Relaxed structures from a DFT study of MoO2Br adsorbed on Mo(111)

They can include metastable forms and reference structures, such as a clean host or a free molecule. Learned potentials proposed many of the starting structures, and made any amorphous part.

A slab (BrMo85O2), relaxed in rev-vdW-DF2 with the first 42 atoms held:
88
Lattice="11.7814 0 0 -5.8907 10.203 0 0 0 25" pbc="T T F"
Mo 9.257 0.486 6
Mo 1.683 1.943 6
Mo 5.891 3.401 6
Mo -1.683 4.859 6
Mo 2.525 6.316 6
Mo 6.732 7.774 6
Mo -0.841 9.231 6
Mo 6.732 0.972 6.909
Mo -0.841 2.429 6.909
Mo 3.366 3.887 6.909
Mo 7.574 5.344 6.909
Mo 0 6.802 6.909
Mo 4.208 8.26 6.909
Mo -3.366 9.717 6.909
Mo 0 0 7.818
Mo 4.208 1.458 7.818
Mo 8.415 2.915 7.818
Mo 0.842 4.373 7.818
Mo 5.049 5.83 7.818
Mo -2.525 7.288 7.818
Mo 1.683 8.745 7.818
Mo 9.257 0.486 8.727
Mo 1.683 1.943 8.727
Mo 5.891 3.401 8.727
Mo -1.683 4.859 8.727
Mo 2.525 6.316 8.727
Mo 6.732 7.774 8.727
Mo -0.841 9.231 8.727
Mo 6.732 0.972 9.636
Mo -0.841 2.429 9.636
Mo 3.366 3.887 9.636
Mo 7.574 5.344 9.636
Mo 0 6.802 9.636
Mo 4.208 8.26 9.636
Mo -3.366 9.717 9.636
Mo 0 0 10.545
Mo 4.208 1.458 10.545
Mo 8.415 2.915 10.545
Mo 0.842 4.373 10.545
Mo 5.049 5.83 10.545
Mo -2.525 7.288 10.545
Mo 1.683 8.745 10.545
Mo -0.844 9.233 11.445
Mo 9.256 0.481 11.463
Mo 1.687 1.942 11.475
Mo 5.889 3.394 11.462
Mo -1.683 4.855 11.466
Mo 2.519 6.322 11.473
Mo 6.728 7.777 11.466
Mo 6.728 0.962 12.389
Mo -0.839 2.434 12.386
Mo 3.366 3.887 12.39
Mo 7.569 5.338 12.377
Mo -0.016 6.792 12.398
Mo 4.212 8.26 12.393
Mo -3.373 9.699 12.399
Mo 0.015 0.003 13.302
Mo 4.196 1.445 13.304
Mo 8.411 2.897 13.288
Mo 0.828 4.392 13.304
Mo 5.049 5.831 13.285
Mo -2.533 7.282 13.268
Mo 1.668 8.734 13.306
Mo 9.286 0.491 14.24
Mo 5.89 3.417 14.247
Mo 2.511 6.324 14.248
Mo -0.869 9.203 14.218
Mo 1.692 1.95 14.25
Mo -1.699 4.902 14.278
Mo 6.77 7.776 14.281
Mo -0.836 2.441 15.008
Mo 3.369 3.911 15.009
Mo 7.542 5.302 15.012
Mo 4.221 8.265 15.004
Mo 6.736 0.972 15.06
Mo 0.009 6.766 15.155
Mo -3.414 9.733 15.154
Mo 5.037 5.83 15.738
Mo 11.714 0.028 15.776
Mo 4.237 1.501 15.808
Mo 8.421 2.887 15.753
Mo 0.834 4.321 15.771
Mo 1.718 8.803 15.813
Mo -2.668 7.135 15.876
Mo -0.957 9.105 16.705
O 3.371 0.122 16.997
O 0.476 7.733 16.992
Br -2.391 7.453 18.37

A slab (BrMo85O2), relaxed in rev-vdW-DF2 with the first 42 atoms held:
88
Lattice="11.7814 0 0 -5.8907 10.203 0 0 0 25" pbc="T T F"
Mo 9.257 0.486 6
Mo 1.683 1.943 6
Mo 5.891 3.401 6
Mo -1.683 4.859 6
Mo 2.525 6.316 6
Mo 6.732 7.774 6
Mo -0.841 9.231 6
Mo 6.732 0.972 6.909
Mo -0.841 2.429 6.909
Mo 3.366 3.887 6.909
Mo 7.574 5.344 6.909
Mo 0 6.802 6.909
Mo 4.208 8.26 6.909
Mo -3.366 9.717 6.909
Mo 0 0 7.818
Mo 4.208 1.458 7.818
Mo 8.415 2.915 7.818
Mo 0.842 4.373 7.818
Mo 5.049 5.83 7.818
Mo -2.525 7.288 7.818
Mo 1.683 8.745 7.818
Mo 9.257 0.486 8.727
Mo 1.683 1.943 8.727
Mo 5.891 3.401 8.727
Mo -1.683 4.859 8.727
Mo 2.525 6.316 8.727
Mo 6.732 7.774 8.727
Mo -0.841 9.231 8.727
Mo 6.732 0.972 9.636
Mo -0.841 2.429 9.636
Mo 3.366 3.887 9.636
Mo 7.574 5.344 9.636
Mo 0 6.802 9.636
Mo 4.208 8.26 9.636
Mo -3.366 9.717 9.636
Mo 0 0 10.545
Mo 4.208 1.458 10.545
Mo 8.415 2.915 10.545
Mo 0.842 4.373 10.545
Mo 5.049 5.83 10.545
Mo -2.525 7.288 10.545
Mo 1.683 8.745 10.545
Mo 1.676 1.94 11.448
Mo 9.26 0.49 11.472
Mo 5.895 3.399 11.466
Mo -1.687 4.858 11.468
Mo 2.527 6.317 11.461
Mo 6.733 7.78 11.466
Mo -0.845 9.229 11.468
Mo 6.736 0.964 12.395
Mo -0.845 2.439 12.399
Mo 3.36 3.878 12.396
Mo 7.581 5.332 12.394
Mo -0.003 6.8 12.388
Mo 4.21 8.256 12.392
Mo -3.365 9.713 12.4
Mo -0.004 0.021 13.302
Mo 4.206 1.452 13.269
Mo 8.43 2.913 13.31
Mo 0.828 4.363 13.265
Mo 5.047 5.812 13.279
Mo -2.535 7.291 13.295
Mo 1.674 8.741 13.293
Mo 1.698 1.953 14.229
Mo 2.505 6.302 14.236
Mo 9.265 0.477 14.251
Mo 5.885 3.353 14.26
Mo -1.636 4.847 14.286
Mo 6.717 7.739 14.253
Mo -0.842 9.257 14.27
Mo 6.742 0.953 15.022
Mo 3.373 3.9 15.025
Mo 7.574 5.329 15.008
Mo -0.016 6.828 15.016
Mo 4.194 8.233 15.003
Mo -3.365 9.702 15.056
Mo -0.886 2.451 15.158
Mo 5.044 5.815 15.735
Mo 1.668 8.736 15.745
Mo 8.365 2.939 15.774
Mo -2.558 7.274 15.75
Mo 5.898 10.133 15.787
Mo 4.198 1.47 15.901
Mo 0.882 4.488 15.891
Mo 1.633 2.025 16.808
O -0.287 1.545 16.978
O 3.349 1.806 17.606
Br 0.96 4.118 18.404

A slab (BrMo85O2), relaxed in rev-vdW-DF2 with the first 42 atoms held:
88
Lattice="11.7814 0 0 -5.8907 10.203 0 0 0 25" pbc="T T F"
Mo 9.257 0.486 6
Mo 1.683 1.943 6
Mo 5.891 3.401 6
Mo -1.683 4.859 6
Mo 2.525 6.316 6
Mo 6.732 7.774 6
Mo -0.841 9.231 6
Mo 6.732 0.972 6.909
Mo -0.841 2.429 6.909
Mo 3.366 3.887 6.909
Mo 7.574 5.344 6.909
Mo 0 6.802 6.909
Mo 4.208 8.26 6.909
Mo -3.366 9.717 6.909
Mo 0 0 7.818
Mo 4.208 1.458 7.818
Mo 8.415 2.915 7.818
Mo 0.842 4.373 7.818
Mo 5.049 5.83 7.818
Mo -2.525 7.288 7.818
Mo 1.683 8.745 7.818
Mo 9.257 0.486 8.727
Mo 1.683 1.943 8.727
Mo 5.891 3.401 8.727
Mo -1.683 4.859 8.727
Mo 2.525 6.316 8.727
Mo 6.732 7.774 8.727
Mo -0.841 9.231 8.727
Mo 6.732 0.972 9.636
Mo -0.841 2.429 9.636
Mo 3.366 3.887 9.636
Mo 7.574 5.344 9.636
Mo 0 6.802 9.636
Mo 4.208 8.26 9.636
Mo -3.366 9.717 9.636
Mo 0 0 10.545
Mo 4.208 1.458 10.545
Mo 8.415 2.915 10.545
Mo 0.842 4.373 10.545
Mo 5.049 5.83 10.545
Mo -2.525 7.288 10.545
Mo 1.683 8.745 10.545
Mo 5.893 3.405 11.447
Mo 9.258 0.483 11.468
Mo 1.679 1.948 11.463
Mo -1.683 4.862 11.467
Mo 2.524 6.319 11.464
Mo 6.74 7.773 11.47
Mo -0.839 9.228 11.463
Mo 6.727 0.972 12.406
Mo -0.837 2.429 12.392
Mo 3.37 3.882 12.406
Mo 7.57 5.338 12.404
Mo -0.002 6.801 12.398
Mo 4.212 8.261 12.398
Mo -3.367 9.713 12.393
Mo 4.206 1.457 13.247
Mo -0.002 0.006 13.294
Mo 8.415 2.915 13.262
Mo 0.85 4.378 13.292
Mo 5.047 5.828 13.26
Mo -2.53 7.279 13.291
Mo 1.677 8.754 13.289
Mo 9.25 0.532 14.264
Mo 1.714 1.935 14.261
Mo 5.896 3.404 14.259
Mo -1.683 4.831 14.272
Mo 2.558 6.33 14.259
Mo 6.714 7.772 14.28
Mo -0.867 9.253 14.261
Mo 6.707 0.939 15.041
Mo -0.819 2.428 15.016
Mo 3.337 3.866 15.044
Mo 7.579 5.342 15.043
Mo -0.002 6.808 15.006
Mo 4.197 8.283 15.012
Mo -3.382 9.698 15.021
Mo 0 0.002 15.742
Mo 0.834 4.381 15.745
Mo -2.523 7.276 15.743
Mo 1.656 8.738 15.742
Mo 4.186 1.449 15.907
Mo 8.443 2.89 15.865
Mo 5.011 5.856 15.851
Mo 5.87 3.379 16.908
O 4.934 4.891 17.536
O 7.505 2.699 17.555
Br 4.389 1.699 18.431

A slab (BrMo85O2), relaxed in rev-vdW-DF2 with the first 42 atoms held:
88
Lattice="11.7814 0 0 -5.8907 10.203 0 0 0 25" pbc="T T F"
Mo 9.257 0.486 6
Mo 1.683 1.943 6
Mo 5.891 3.401 6
Mo -1.683 4.859 6
Mo 2.525 6.316 6
Mo 6.732 7.774 6
Mo -0.841 9.231 6
Mo 6.732 0.972 6.909
Mo -0.841 2.429 6.909
Mo 3.366 3.887 6.909
Mo 7.574 5.344 6.909
Mo 0 6.802 6.909
Mo 4.208 8.26 6.909
Mo -3.366 9.717 6.909
Mo 0 0 7.818
Mo 4.208 1.458 7.818
Mo 8.415 2.915 7.818
Mo 0.842 4.373 7.818
Mo 5.049 5.83 7.818
Mo -2.525 7.288 7.818
Mo 1.683 8.745 7.818
Mo 9.257 0.486 8.727
Mo 1.683 1.943 8.727
Mo 5.891 3.401 8.727
Mo -1.683 4.859 8.727
Mo 2.525 6.316 8.727
Mo 6.732 7.774 8.727
Mo -0.841 9.231 8.727
Mo 6.732 0.972 9.636
Mo -0.841 2.429 9.636
Mo 3.366 3.887 9.636
Mo 7.574 5.344 9.636
Mo 0 6.802 9.636
Mo 4.208 8.26 9.636
Mo -3.366 9.717 9.636
Mo 0 0 10.545
Mo 4.208 1.458 10.545
Mo 8.415 2.915 10.545
Mo 0.842 4.373 10.545
Mo 5.049 5.83 10.545
Mo -2.525 7.288 10.545
Mo 1.683 8.745 10.545
Mo -0.841 9.238 11.449
Mo 9.257 0.479 11.464
Mo 1.687 1.941 11.475
Mo 5.891 3.397 11.461
Mo -1.681 4.852 11.466
Mo 2.519 6.319 11.472
Mo 6.725 7.779 11.465
Mo 6.725 0.964 12.391
Mo -0.839 2.428 12.39
Mo 3.365 3.884 12.391
Mo 7.567 5.339 12.385
Mo -0.019 6.796 12.379
Mo 4.209 8.261 12.389
Mo -3.367 9.697 12.394
Mo 4.196 1.445 13.309
Mo 8.411 2.892 13.29
Mo 0.828 4.385 13.3
Mo 5.046 5.829 13.285
Mo -2.537 7.284 13.264
Mo 1.659 8.738 13.311
Mo -5.871 10.202 13.306
Mo 1.693 1.945 14.25
Mo 2.509 6.337 14.228
Mo -0.856 9.198 14.234
Mo 9.264 0.475 14.254
Mo 5.896 3.413 14.251
Mo -1.713 4.887 14.268
Mo 6.769 7.771 14.282
Mo -0.832 2.435 15.012
Mo 3.359 3.919 15.008
Mo 7.546 5.308 15.007
Mo 4.215 8.256 15.008
Mo 6.733 0.968 15.072
Mo -0.028 6.759 15.089
Mo -3.388 9.71 15.145
Mo 5.033 5.836 15.737
Mo 11.713 0.022 15.769
Mo 4.242 1.526 15.801
Mo 8.422 2.88 15.755
Mo 0.834 4.333 15.768
Mo 1.74 8.832 15.828
Mo -2.646 7.168 15.953
Mo -0.973 9.074 16.788
O 3.401 0.114 16.969
Br 0.773 7.238 17.674
O -2.238 7.705 17.662
